Relaxed structures from a DFT study of gaseous Te(SiMe3)2; name: bis(trimethylsilyl)tellurium

They can include metastable forms and fragments. An ion may have rearranged or come apart. Learned potentials proposed many of the starting structures.

The neutral form of Te(SiMe3)2 (6 C, 18 H, 2 Si and 1 Te atoms, singlet), relaxed in ωB97X-D3(BJ):
27
pbc="F F F"
Te 1.864 0.343 0.373
C -0.002 -2.72 0.523
Si 0.765 -1.578 -0.743
C -0.532 -1.01 -1.965
C 2.138 -2.472 -1.644
H 0.762 -3.079 1.23
H -0.453 -3.596 0.026
H -0.786 -2.213 1.104
H -0.102 -0.308 -2.696
H -0.931 -1.88 -2.514
H -1.377 -0.513 -1.466
H 1.748 -3.377 -2.14
H 2.932 -2.781 -0.946
H 2.592 -1.826 -2.412
C -0.737 2.586 -0.671
Si -0.156 1.69 0.864
C -1.537 0.63 1.549
C 0.385 2.934 2.151
H -1.611 3.218 -0.439
H -1.022 1.882 -1.466
H 0.063 3.233 -1.063
H -2.384 1.271 1.849
H -1.199 0.068 2.433
H -1.909 -0.09 0.805
H 0.711 2.43 3.074
H 1.225 3.544 1.781
H -0.446 3.614 2.403

The cation of Te(SiMe3)2 (6 C, 18 H, 2 Si and 1 Te atoms, charge +1, doublet), relaxed in ωB97X-D3(BJ):
27
pbc="F F F"
Te 1.334 -0.228 1.242
C -1.153 -1.85 -0.771
Si 0.698 -1.742 -0.734
C 1.452 -0.892 -2.2
C 1.519 -3.345 -0.3
H -1.56 -2.238 0.176
H -1.438 -2.559 -1.567
H -1.631 -0.887 -0.998
H 2.542 -0.784 -2.094
H 1.267 -1.516 -3.091
H 1.014 0.099 -2.388
H 1.336 -4.071 -1.109
H 1.119 -3.774 0.631
H 2.609 -3.23 -0.194
C 0.394 3.018 2.079
Si -0.368 1.686 1.042
C -0.487 2.13 -0.755
C -1.92 0.972 1.766
H -0.28 3.892 2.09
H 1.363 3.349 1.676
H 0.538 2.693 3.12
H -1.156 3.002 -0.848
H -0.91 1.321 -1.367
H 0.49 2.42 -1.171
H -2.307 0.122 1.187
H -1.774 0.653 2.81
H -2.693 1.759 1.766

The anion of Te(SiMe3)2 (6 C, 18 H, 2 Si and 1 Te atoms, charge -1, doublet), relaxed in ωB97X-D3(BJ):
27
pbc="F F F"
Te 2.394 0.436 0.164
C 2.413 -2.791 -1.368
Si 1.214 -1.525 -0.632
C 0.27 -2.422 0.735
C -0.033 -1.132 -1.995
H 2.967 -2.349 -2.212
H 1.877 -3.687 -1.729
H 3.151 -3.104 -0.612
H -0.471 -1.741 1.183
H -0.255 -3.311 0.342
H 0.963 -2.742 1.53
H -0.523 -2.051 -2.362
H 0.468 -0.636 -2.842
H -0.81 -0.449 -1.615
C -0.64 2.685 -0.723
Si -0.538 1.47 0.739
C -2.38 1.024 1.09
C -0.036 2.523 2.242
H -1.34 3.514 -0.503
H -0.985 2.18 -1.641
H 0.356 3.107 -0.933
H -2.99 1.934 1.258
H -2.47 0.386 1.985
H -2.823 0.472 0.243
H 0.012 1.908 3.156
H 0.964 2.957 2.084
H -0.757 3.344 2.415
